Relaxed structures from a DFT study of Sb on B's site at the intrinsic stacking fault on (111) in BN (F-43m)

They can include metastable forms and reference structures, such as a clean host or a free molecule. Learned potentials proposed many of the starting structures, and made any amorphous part.

A guest at one site (B131N132Sb), relaxed in r2SCAN:
264
Lattice="7.6573 -4.4209 0 0 8.8419 0 0 0 22.9619" pbc="T T T"
N 3.829 -2.21 1.536
N 6.381 -2.21 1.537
N 0.001 0 1.536
N 2.552 0 1.536
N 5.105 0 1.536
N 1.277 2.21 1.536
N 3.829 2.211 1.537
N 6.382 2.21 1.536
N 0 4.421 1.536
N 2.553 4.421 1.536
N 5.106 4.421 1.536
N 1.277 6.631 1.537
B 3.828 -0.736 2.049
B 1.277 3.683 2.049
B 6.383 3.685 2.049
B 5.105 -2.947 2.051
B 1.277 -0.737 2.051
B 6.381 -0.736 2.051
B 0.001 1.474 2.051
B 2.553 1.474 2.051
B 5.106 1.474 2.051
B 3.83 3.685 2.051
B 0 5.894 2.051
B 2.553 5.894 2.051
N 5.104 -2.946 3.611
N 1.277 -0.737 3.61
N 3.827 -0.736 3.607
N 6.38 -0.736 3.611
N 0 1.474 3.61
N 2.553 1.474 3.61
N 5.107 1.474 3.611
N 1.277 3.682 3.607
N 3.831 3.685 3.611
N 6.384 3.685 3.607
N 0.001 5.893 3.611
N 2.553 5.893 3.611
B 6.381 -3.684 4.123
B 2.553 -1.474 4.123
B 5.1 -1.47 4.122
B 1.277 0.737 4.125
B 3.83 0.737 4.123
B 6.382 0.737 4.127
B 0 2.948 4.123
B 2.554 2.948 4.123
B 5.111 2.95 4.122
B 1.277 5.151 4.122
B 3.829 5.158 4.127
B 0.001 7.368 4.123
N 6.38 -3.681 5.682
N 5.095 -1.467 5.678
N 7.655 -1.473 5.682
N 1.277 0.737 5.687
N 3.831 0.739 5.682
N 6.382 0.737 5.691
N 2.556 2.948 5.682
N 5.116 2.954 5.678
N 1.277 5.145 5.678
N 3.829 5.158 5.691
N 0.002 7.365 5.682
N 2.552 7.365 5.682
B 6.364 -2.2 6.184
B 2.555 -0.001 6.197
B 5.101 0.004 6.203
B 7.656 -0.005 6.203
B 1.277 2.213 6.197
B 3.847 2.221 6.184
B 6.387 2.212 6.203
B 2.555 4.416 6.203
B 5.109 4.425 6.203
B 7.655 4.42 6.197
B 1.277 6.61 6.184
B 3.824 6.633 6.203
N 6.346 -2.19 7.723
N 3.864 2.231 7.723
N 1.277 6.591 7.723
N 2.558 -0.003 7.76
N 5.1 0.008 7.773
N 7.653 -0.009 7.773
N 1.277 2.216 7.76
N 6.392 2.211 7.773
N 2.557 4.412 7.773
N 5.111 4.429 7.773
N 7.653 4.418 7.76
N 3.819 6.632 7.773
B 7.606 -2.917 8.226
B 2.605 1.504 8.226
B 1.277 8.045 8.226
B 5.089 -2.938 8.286
B 3.826 -0.735 8.294
B 6.365 -0.727 8.286
B 5.122 1.483 8.286
B 1.277 3.681 8.294
B 3.846 3.694 8.286
B 6.385 3.686 8.294
B 0.001 5.875 8.286
B 2.553 5.875 8.286
N 7.429 -2.815 9.718
N 2.782 1.606 9.718
N 1.277 7.84 9.718
N 3.819 -0.731 9.867
N 6.347 -0.706 9.868
N 7.648 1.428 9.868
N 5.15 1.488 9.868
N 1.277 3.672 9.867
N 3.864 3.715 9.868
N 6.392 3.69 9.867
N 2.563 5.849 9.868
N 5.061 5.909 9.868
B 5.087 -1.463 10.408
B 7.598 -1.427 10.383
B 6.382 0.737 10.402
B 3.899 0.765 10.383
B 7.647 2.872 10.383
B 2.613 2.994 10.383
B 5.124 2.958 10.408
B 1.277 5.136 10.408
B 3.829 5.158 10.402
B 6.312 5.186 10.383
B 2.563 7.293 10.383
Sb 1.277 0.737 10.591
N 6.386 -3.675 11.991
N 5.098 -1.469 11.987
N 7.652 -1.482 11.991
N 3.825 0.746 11.991
N 6.382 0.737 11.985
N 2.559 2.939 11.991
N 5.113 2.952 11.987
N 1.277 5.149 11.987
N 3.829 5.158 11.985
N 0.011 7.368 11.991
N 2.543 7.368 11.991
B 5.097 -2.943 12.531
B 3.823 -0.733 12.529
B 6.373 -0.732 12.531
B 5.114 1.478 12.531
B 1.277 3.677 12.529
B 3.838 3.689 12.531
B 6.388 3.688 12.529
B 0 5.885 12.531
B 2.553 5.885 12.531
B 7.608 -2.919 12.672
B 2.603 1.502 12.672
B 1.277 8.048 12.672
N 1.277 0.737 12.759
N 3.818 -0.731 14.107
N 6.365 -0.721 14.104
N 5.127 1.48 14.104
N 7.652 1.452 14.104
N 1.277 3.672 14.107
N 3.846 3.7 14.104
N 6.392 3.69 14.107
N 2.558 5.873 14.104
N 5.084 5.901 14.104
N 7.545 -2.882 14.206
N 2.665 1.539 14.206
N 1.277 7.975 14.206
B 1.277 0.737 14.46
B 5.094 -1.467 14.631
B 6.382 0.737 14.631
B 5.117 2.954 14.631
B 1.277 5.144 14.631
B 3.829 5.158 14.631
B 7.629 -1.453 14.671
B 3.861 0.751 14.671
B 7.654 2.912 14.671
B 2.582 2.968 14.671
B 6.35 5.172 14.671
B 2.556 7.333 14.671
N 5.104 -1.473 16.193
N 7.653 -1.459 16.213
N 1.277 0.737 16.207
N 3.844 0.734 16.213
N 6.382 0.737 16.196
N 5.107 2.948 16.193
N 7.648 2.936 16.213
N 2.558 2.962 16.213
N 1.277 5.156 16.193
N 3.829 5.158 16.196
N 6.367 5.155 16.213
N 2.563 7.357 16.213
B 3.832 -2.212 16.722
B 6.379 -2.209 16.72
B 0.012 0.007 16.711
B 2.542 0.007 16.711
B 5.108 -0.001 16.722
B 1.277 2.197 16.711
B 3.832 2.212 16.72
B 6.379 2.209 16.722
B 0 4.424 16.722
B 2.553 4.424 16.722
B 5.103 4.42 16.722
B 1.277 6.628 16.72
N 3.833 -2.212 18.279
N 6.38 -2.21 18.278
N 2.555 -0.001 18.278
N 5.109 -0.002 18.279
N 1.277 2.213 18.278
N 3.83 2.211 18.278
N 6.378 2.209 18.279
N 0.001 4.425 18.279
N 2.553 4.425 18.279
N 5.102 4.419 18.279
N 7.656 4.42 18.278
N 1.277 6.63 18.278
B 5.106 -2.948 18.794
B 1.277 -0.735 18.79
B 3.829 -0.737 18.792
B 6.382 -0.737 18.794
B 0.002 1.473 18.79
B 2.552 1.473 18.79
B 5.105 1.473 18.794
B 1.277 3.684 18.792
B 3.828 3.684 18.794
B 6.382 3.684 18.792
B 0 5.895 18.794
B 2.554 5.895 18.794
N 5.106 -2.948 20.352
N 1.277 -0.737 20.351
N 3.83 -0.737 20.352
N 6.382 -0.737 20.352
N 0 1.474 20.351
N 2.553 1.474 20.351
N 5.105 1.473 20.352
N 1.277 3.685 20.352
N 3.829 3.684 20.352
N 6.381 3.684 20.352
N 0 5.895 20.352
N 2.553 5.895 20.352
B 6.382 -3.684 20.866
B 2.553 -1.473 20.866
B 5.106 -1.474 20.866
B 1.277 0.737 20.865
B 3.829 0.737 20.866
B 6.382 0.737 20.866
B 0.001 2.947 20.866
B 2.553 2.947 20.866
B 5.105 2.947 20.866
B 1.277 5.158 20.866
B 3.829 5.158 20.866
B 0.001 7.369 20.866
N 6.382 -3.684 22.425
N 2.553 -1.474 22.425
N 5.106 -1.474 22.425
N 1.277 0.737 22.424
N 3.829 0.737 22.425
N 6.382 0.737 22.425
N 0.001 2.947 22.425
N 2.553 2.947 22.425
N 5.105 2.947 22.425
N 1.277 5.158 22.425
N 3.829 5.158 22.425
N 0.001 7.368 22.425
B 3.829 -2.21 22.939
B 6.382 -2.21 22.939
B 0.001 0 22.939
B 2.553 0 22.939
B 5.105 0 22.939
B 1.277 2.21 22.939
B 3.829 2.21 22.939
B 6.382 2.21 22.939
B 0 4.421 22.939
B 2.553 4.421 22.939
B 5.106 4.421 22.939
B 1.277 6.631 22.939

A guest at one site (B131N132Sb), relaxed in r2SCAN:
264
Lattice="7.6573 -4.4209 0 0 8.8419 0 0 0 22.9619" pbc="T T T"
N 6.378 -2.213 1.536
N 2.549 -0.003 1.534
N 5.102 -0.002 1.535
N 7.655 -0.003 1.535
N 1.273 2.206 1.534
N 3.826 2.208 1.536
N 6.379 2.208 1.535
N 2.55 4.417 1.535
N 5.102 4.418 1.535
N 7.654 4.418 1.535
N 1.274 6.628 1.536
N 3.826 6.629 1.535
B 7.654 -2.951 2.053
B 3.824 -0.739 2.05
B 6.377 -0.74 2.052
B 2.548 1.47 2.052
B 5.102 1.471 2.053
B 7.654 1.47 2.053
B 1.273 3.679 2.05
B 3.826 3.681 2.053
B 6.378 3.681 2.053
B 2.55 5.891 2.052
B 5.101 5.891 2.053
B 1.272 8.102 2.053
N 7.651 -2.953 3.61
N 3.82 -0.739 3.603
N 6.374 -0.74 3.608
N 2.546 1.469 3.609
N 5.1 1.47 3.611
N 7.651 1.467 3.61
N 1.271 3.675 3.603
N 3.824 3.679 3.611
N 6.375 3.679 3.609
N 2.547 5.888 3.608
N 5.098 5.89 3.609
N 1.269 8.1 3.61
B 5.091 -1.474 4.12
B 7.65 -1.479 4.124
B 1.269 0.731 4.129
B 3.822 0.733 4.125
B 6.375 0.732 4.128
B 2.548 2.941 4.125
B 5.1 2.943 4.129
B 7.649 2.942 4.128
B 1.27 5.144 4.12
B 3.822 5.153 4.128
B 6.374 5.151 4.128
B 2.545 7.363 4.124
N 5.081 -1.47 5.669
N 7.645 -1.48 5.678
N 1.268 0.731 5.689
N 3.821 0.734 5.682
N 6.372 0.73 5.689
N 2.548 2.94 5.682
N 5.1 2.943 5.688
N 7.648 2.938 5.685
N 1.268 5.134 5.669
N 3.82 5.151 5.689
N 6.37 5.152 5.685
N 2.542 7.359 5.678
B 6.346 -2.204 6.176
B 2.548 -0.006 6.198
B 5.091 0 6.202
B 7.647 -0.013 6.202
B 1.27 2.208 6.197
B 3.827 2.208 6.2
B 6.375 2.204 6.21
B 2.547 4.407 6.202
B 5.097 4.417 6.21
B 7.648 4.414 6.211
B 1.265 6.596 6.176
B 3.813 6.627 6.202
N 6.319 -2.187 7.7
N 1.267 6.564 7.7
N 2.555 -0.012 7.756
N 5.088 0.006 7.768
N 7.643 -0.016 7.77
N 1.269 2.217 7.756
N 3.831 2.21 7.76
N 6.375 2.201 7.774
N 2.551 4.401 7.768
N 5.095 4.418 7.774
N 7.651 4.416 7.781
N 3.809 6.625 7.77
B 7.587 -2.874 8.209
B 1.305 8.006 8.209
B 3.823 -0.742 8.293
B 6.349 -0.724 8.282
B 7.646 1.448 8.285
B 2.563 1.478 8.265
B 5.101 1.475 8.297
B 1.27 3.68 8.293
B 3.829 3.678 8.297
B 6.37 3.676 8.299
B 2.549 5.858 8.282
B 5.078 5.896 8.286
N 7.397 -2.663 9.657
N 1.392 7.735 9.658
N 2.663 1.536 9.827
N 3.832 -0.743 9.87
N 6.326 -0.669 9.871
N 7.641 1.431 9.868
N 5.11 1.483 9.875
N 1.274 3.688 9.87
N 3.841 3.682 9.875
N 6.36 3.67 9.851
N 2.585 5.811 9.871
N 5.062 5.9 9.868
B 6.348 -3.666 10.391
B 5.093 -1.465 10.402
B 7.591 -1.374 10.353
B 3.863 0.744 10.407
B 6.364 0.754 10.4
B 5.104 2.945 10.395
B 2.577 2.971 10.407
B 1.279 5.141 10.402
B 3.837 5.133 10.4
B 0 7.327 10.39
B 2.606 7.259 10.353
Sb 1.039 0.599 10.499
N 6.386 -3.664 12.009
N 2.559 -1.471 11.992
N 5.109 -1.468 11.991
N 3.843 0.745 12.006
N 6.389 0.743 11.992
N 0.007 2.949 11.992
N 2.568 2.953 12.006
N 5.117 2.953 11.989
N 1.285 5.156 11.991
N 3.839 5.159 11.992
N 0.021 7.36 12.008
N 1.358 0.782 12.406
B 5.108 -2.94 12.532
B 3.84 -0.733 12.526
B 6.386 -0.73 12.523
B 5.125 1.48 12.528
B 1.286 3.69 12.526
B 3.846 3.696 12.528
B 6.395 3.691 12.519
B 0.01 5.891 12.532
B 2.562 5.893 12.523
B 7.656 -2.916 12.64
B 2.617 1.509 12.645
B 1.304 8.086 12.64
N 5.109 -2.937 14.111
N 3.837 -0.729 14.111
N 6.389 -0.729 14.106
N 5.127 1.482 14.109
N 1.289 3.685 14.111
N 3.848 3.697 14.109
N 6.399 3.693 14.108
N 0.012 5.891 14.111
N 2.565 5.895 14.106
N 7.644 -2.923 14.177
N 2.614 1.508 14.195
N 1.292 8.079 14.177
B 5.113 -1.466 14.632
B 6.394 0.741 14.631
B 5.122 2.956 14.63
B 1.288 5.159 14.632
B 3.84 5.165 14.631
B 6.379 -3.676 14.653
B 2.571 -1.481 14.655
B 1.297 0.748 14.677
B 3.861 0.748 14.662
B 0.004 2.965 14.655
B 2.579 2.967 14.662
B 0.007 7.361 14.653
N 6.385 -3.683 16.205
N 2.57 -1.474 16.207
N 5.117 -1.469 16.195
N 1.289 0.743 16.217
N 3.85 0.737 16.212
N 6.392 0.741 16.195
N 0.01 2.961 16.207
N 2.565 2.964 16.212
N 5.115 2.952 16.194
N 1.287 5.163 16.195
N 3.839 5.163 16.195
N 0.004 7.368 16.205
B 3.842 -2.208 16.719
B 6.389 -2.205 16.719
B 0.006 0.002 16.723
B 2.569 0.002 16.726
B 5.12 0.002 16.722
B 1.287 2.221 16.726
B 3.842 2.216 16.721
B 6.388 2.213 16.718
B 0.01 4.429 16.719
B 2.563 4.431 16.722
B 5.111 4.424 16.718
B 1.286 6.633 16.719
N 3.839 -2.209 18.276
N 6.388 -2.207 18.276
N 0.006 0.002 18.277
N 2.562 0.002 18.279
N 5.116 0.001 18.278
N 1.284 2.216 18.279
N 3.837 2.214 18.277
N 6.387 2.212 18.276
N 0.008 4.426 18.276
N 2.56 4.427 18.278
N 5.111 4.423 18.276
N 1.284 6.634 18.276
B 5.112 -2.946 18.794
B 1.283 -0.735 18.794
B 3.838 -0.736 18.795
B 6.389 -0.734 18.795
B 0.006 1.476 18.794
B 2.56 1.477 18.795
B 5.112 1.475 18.794
B 1.283 3.689 18.795
B 3.835 3.687 18.794
B 6.386 3.685 18.794
B 0.006 5.898 18.794
B 2.56 5.898 18.795
N 1.28 -0.736 20.35
N 0.004 1.475 20.35
N 5.11 -2.947 20.35
N 3.834 -0.736 20.351
N 6.386 -0.736 20.351
N 2.557 1.475 20.35
N 5.109 1.474 20.351
N 1.281 3.686 20.351
N 3.833 3.685 20.351
N 6.385 3.685 20.35
N 0.004 5.896 20.35
N 2.557 5.896 20.351
B 6.384 -3.684 20.867
B 2.556 -1.473 20.868
B 5.109 -1.473 20.868
B 1.279 0.737 20.867
B 3.832 0.737 20.868
B 6.385 0.737 20.868
B 0.004 2.948 20.868
B 2.556 2.948 20.868
B 5.108 2.948 20.868
B 1.28 5.159 20.868
B 3.832 5.158 20.868
B 0.003 7.369 20.867
N 6.382 -3.685 22.424
N 2.553 -1.475 22.424
N 5.106 -1.475 22.424
N 1.277 0.736 22.423
N 3.829 0.736 22.424
N 6.382 0.736 22.424
N 0.001 2.946 22.424
N 2.553 2.946 22.424
N 5.106 2.946 22.424
N 1.277 5.157 22.424
N 3.83 5.157 22.424
N 0.001 7.367 22.424
B 6.381 -2.212 22.941
B 2.552 -0.001 22.94
B 5.105 -0.001 22.941
B 1.276 2.208 22.94
B 3.829 2.209 22.941
B 6.381 2.209 22.941
B 0 4.42 22.941
B 2.553 4.419 22.941
B 5.105 4.419 22.941
B 1.276 6.63 22.941
B 3.829 6.63 22.941
B 0 8.84 22.941

A guest at one site (B131N132Sb), relaxed in r2SCAN:
264
Lattice="7.6573 -4.4209 0 0 8.8419 0 0 0 22.9619" pbc="T T T"
N 3.83 -2.211 1.536
N 6.382 -2.211 1.537
N 0.002 0 1.536
N 2.554 0 1.536
N 5.106 0 1.536
N 1.278 2.209 1.536
N 3.83 2.21 1.537
N 6.383 2.21 1.536
N 0.001 4.42 1.536
N 2.554 4.42 1.536
N 5.107 4.421 1.536
N 1.278 6.631 1.537
B 5.106 -2.948 2.056
B 1.278 -0.737 2.056
B 3.829 -0.737 2.055
B 6.382 -0.737 2.056
B 0.002 1.473 2.056
B 2.554 1.473 2.056
B 5.107 1.473 2.056
B 1.278 3.682 2.055
B 3.831 3.684 2.056
B 6.384 3.684 2.055
B 0.002 5.893 2.056
B 2.554 5.893 2.056
N 5.105 -2.947 3.614
N 1.278 -0.737 3.615
N 3.828 -0.736 3.612
N 6.381 -0.737 3.614
N 0.002 1.473 3.615
N 2.554 1.473 3.615
N 5.108 1.474 3.614
N 1.278 3.681 3.612
N 3.832 3.684 3.614
N 6.385 3.685 3.612
N 0.002 5.892 3.614
N 2.554 5.892 3.614
B 6.382 -3.683 4.133
B 5.102 -1.471 4.132
B 1.278 0.736 4.138
B 3.831 0.738 4.133
B 6.383 0.736 4.135
B 0 2.946 4.133
B 2.556 2.946 4.133
B 5.111 2.949 4.132
B 1.278 5.152 4.132
B 3.83 5.157 4.135
B 0.003 7.366 4.133
B 2.553 7.366 4.133
N 6.38 -3.68 5.691
N 5.097 -1.468 5.689
N 7.654 -1.474 5.691
N 1.278 0.736 5.699
N 3.833 0.741 5.691
N 6.383 0.736 5.698
N 2.559 2.947 5.691
N 5.116 2.952 5.689
N 1.278 5.146 5.689
N 3.83 5.157 5.698
N 0.004 7.363 5.691
N 2.552 7.363 5.691
B 6.367 -2.202 6.204
B 2.562 -0.005 6.21
B 5.102 0.004 6.215
B 1.278 2.219 6.21
B 3.846 2.219 6.204
B 6.389 2.211 6.215
B 0 4.414 6.215
B 2.556 4.414 6.215
B 5.111 4.425 6.215
B 7.651 4.416 6.21
B 1.278 6.613 6.204
B 3.824 6.632 6.215
N 6.348 -2.191 7.75
N 2.574 -0.012 7.769
N 5.101 0.01 7.782
N 7.652 -0.01 7.782
N 1.278 2.233 7.769
N 3.865 2.23 7.75
N 6.394 2.209 7.782
N 2.561 4.411 7.782
N 5.112 4.431 7.782
N 7.639 4.409 7.769
N 1.278 6.591 7.75
N 3.819 6.63 7.782
B 7.619 -2.925 8.275
B 3.827 -0.736 8.301
B 6.362 -0.723 8.299
B 2.594 1.496 8.275
B 5.13 1.484 8.299
B 1.278 3.68 8.301
B 3.851 3.698 8.299
B 6.386 3.685 8.301
B -0.001 5.869 8.299
B 2.556 5.869 8.299
B 5.083 5.905 8.299
B 1.278 8.058 8.275
N 7.287 -2.733 9.87
N 3.803 -0.722 9.881
N 6.321 -0.679 9.879
N 7.639 1.39 9.879
N 5.188 1.498 9.879
N 2.927 1.688 9.87
N 1.278 3.652 9.881
N 3.892 3.742 9.879
N 6.41 3.699 9.881
N 2.574 5.811 9.879
N 5.025 5.919 9.879
N 1.278 7.674 9.87
Sb 1.278 0.736 10.126
B 5.07 -1.453 10.405
B 7.555 -1.395 10.424
B 6.383 0.736 10.401
B 3.95 0.786 10.424
B 7.642 2.818 10.424
B 2.658 3.026 10.424
B 5.143 2.968 10.405
B 1.278 5.116 10.405
B 3.83 5.157 10.401
B 6.263 5.207 10.424
B 2.571 7.238 10.424
N 5.1 -1.471 11.994
N 7.646 -1.461 12.003
N 3.848 0.741 12.003
N 6.383 0.736 12
N 7.654 2.929 12.003
N 2.567 2.96 12.003
N 5.113 2.95 11.994
N 1.278 5.15 11.994
N 3.83 5.157 12
N 6.365 5.161 12.003
N 2.559 7.35 12.003
N 1.278 0.736 12.129
B 3.835 -0.74 12.526
B 6.373 -0.73 12.532
B 5.118 1.478 12.532
B 1.278 3.689 12.526
B 3.84 3.691 12.532
B 6.378 3.681 12.526
B 0 5.882 12.532
B 2.556 5.882 12.532
B 5.095 5.898 12.532
B 7.635 -2.934 12.556
B 2.578 1.487 12.556
B 1.278 8.076 12.556
N 5.102 -2.945 14.105
N 7.648 -2.942 14.117
N 3.829 -0.736 14.102
N 6.378 -0.735 14.105
N 2.565 1.479 14.117
N 5.111 1.476 14.105
N 1.278 3.682 14.102
N 3.835 3.686 14.105
N 6.384 3.685 14.102
N 0.002 5.889 14.105
N 2.554 5.889 14.105
N 1.278 8.092 14.117
B 5.104 -1.473 14.628
B 7.655 -1.47 14.631
B 1.278 0.736 14.632
B 3.836 0.737 14.631
B 6.383 0.736 14.629
B 5.109 2.948 14.628
B 2.558 2.951 14.631
B 1.278 5.154 14.628
B 3.83 5.157 14.629
B 6.377 5.158 14.631
B 0 7.362 14.631
B 2.556 7.362 14.631
N 2.556 -1.476 16.187
N 5.106 -1.474 16.186
N 1.278 0.736 16.186
N 3.832 0.736 16.187
N 6.383 0.736 16.187
N 0.001 2.949 16.187
N 2.555 2.949 16.187
N 5.107 2.947 16.186
N 1.278 5.156 16.186
N 3.83 5.157 16.187
N 6.381 5.157 16.187
N 0 7.366 16.187
B 3.831 -2.212 16.708
B 6.382 -2.21 16.707
B 2.555 -0.001 16.706
B 5.107 -0.001 16.708
B 1.278 2.212 16.706
B 3.831 2.21 16.707
B 6.382 2.209 16.708
B 0.001 4.421 16.708
B 2.554 4.421 16.708
B 5.106 4.42 16.708
B 1.278 6.63 16.707
B 0 8.841 16.706
N 3.831 -2.211 18.265
N 6.383 -2.211 18.265
N 0.001 -0.001 18.264
N 2.554 -0.001 18.264
N 5.107 -0.001 18.265
N 1.278 2.21 18.264
N 3.83 2.21 18.265
N 6.382 2.21 18.265
N 0.002 4.421 18.265
N 2.554 4.421 18.265
N 5.106 4.42 18.265
N 1.278 6.631 18.265
B 5.106 -2.948 18.785
B 1.278 -0.738 18.784
B 3.831 -0.738 18.785
B 6.383 -0.737 18.785
B 0.001 1.473 18.784
B 2.554 1.473 18.784
B 5.106 1.473 18.785
B 1.278 3.684 18.785
B 3.83 3.684 18.785
B 6.382 3.683 18.785
B 0.002 5.894 18.785
B 2.554 5.894 18.785
N 5.107 -2.948 20.343
N 1.278 -0.737 20.342
N 3.83 -0.737 20.343
N 6.383 -0.737 20.343
N 0.002 1.473 20.342
N 2.554 1.473 20.342
N 5.106 1.473 20.343
N 1.278 3.683 20.343
N 3.83 3.683 20.343
N 6.383 3.684 20.343
N 0.002 5.894 20.343
N 2.554 5.894 20.343
B 6.383 -3.685 20.862
B 2.554 -1.474 20.862
B 5.106 -1.474 20.863
B 1.278 0.736 20.862
B 3.83 0.736 20.862
B 6.383 0.736 20.863
B 0.002 2.947 20.862
B 2.554 2.947 20.862
B 5.106 2.947 20.863
B 1.278 5.157 20.863
B 3.83 5.157 20.863
B 0.002 7.368 20.862
N 6.383 -3.685 22.42
N 2.554 -1.474 22.42
N 5.106 -1.474 22.421
N 1.278 0.736 22.42
N 3.83 0.736 22.42
N 6.383 0.736 22.42
N 0.002 2.947 22.42
N 2.554 2.947 22.42
N 5.107 2.947 22.421
N 1.278 5.157 22.421
N 3.83 5.157 22.42
N 0.002 7.368 22.42
B 3.83 -2.211 22.94
B 6.383 -2.211 22.94
B 0.002 0 22.94
B 2.554 0 22.94
B 5.106 0 22.94
B 1.278 2.21 22.94
B 3.83 2.21 22.94
B 6.383 2.21 22.94
B 0.002 4.42 22.94
B 2.554 4.42 22.94
B 5.107 4.421 22.94
B 1.278 6.631 22.94
